Relaxed structures from a DFT study of gaseous OsO3; name: osmium trioxide

They can include metastable forms and fragments. An ion may have rearranged or come apart. Learned potentials proposed many of the starting structures.

The cation of OsO3 (3 O and 1 Os atoms, charge +1, doublet), relaxed in ωB97X-D3(BJ):
4
pbc="F F F"
Os -0.08 -0.025 0.304
O 0.421 -1.55 -0.127
O -1.473 0.464 -0.46
O 1.132 1.111 0.283

The anion of OsO3 (3 O and 1 Os atoms, charge -1, doublet), relaxed in ωB97X-D3(BJ):
4
pbc="F F F"
Os -0.053 -0.054 -0.019
O 0.507 -1.669 0.097
O -1.586 0.555 -0.483
O 1.132 1.168 0.404
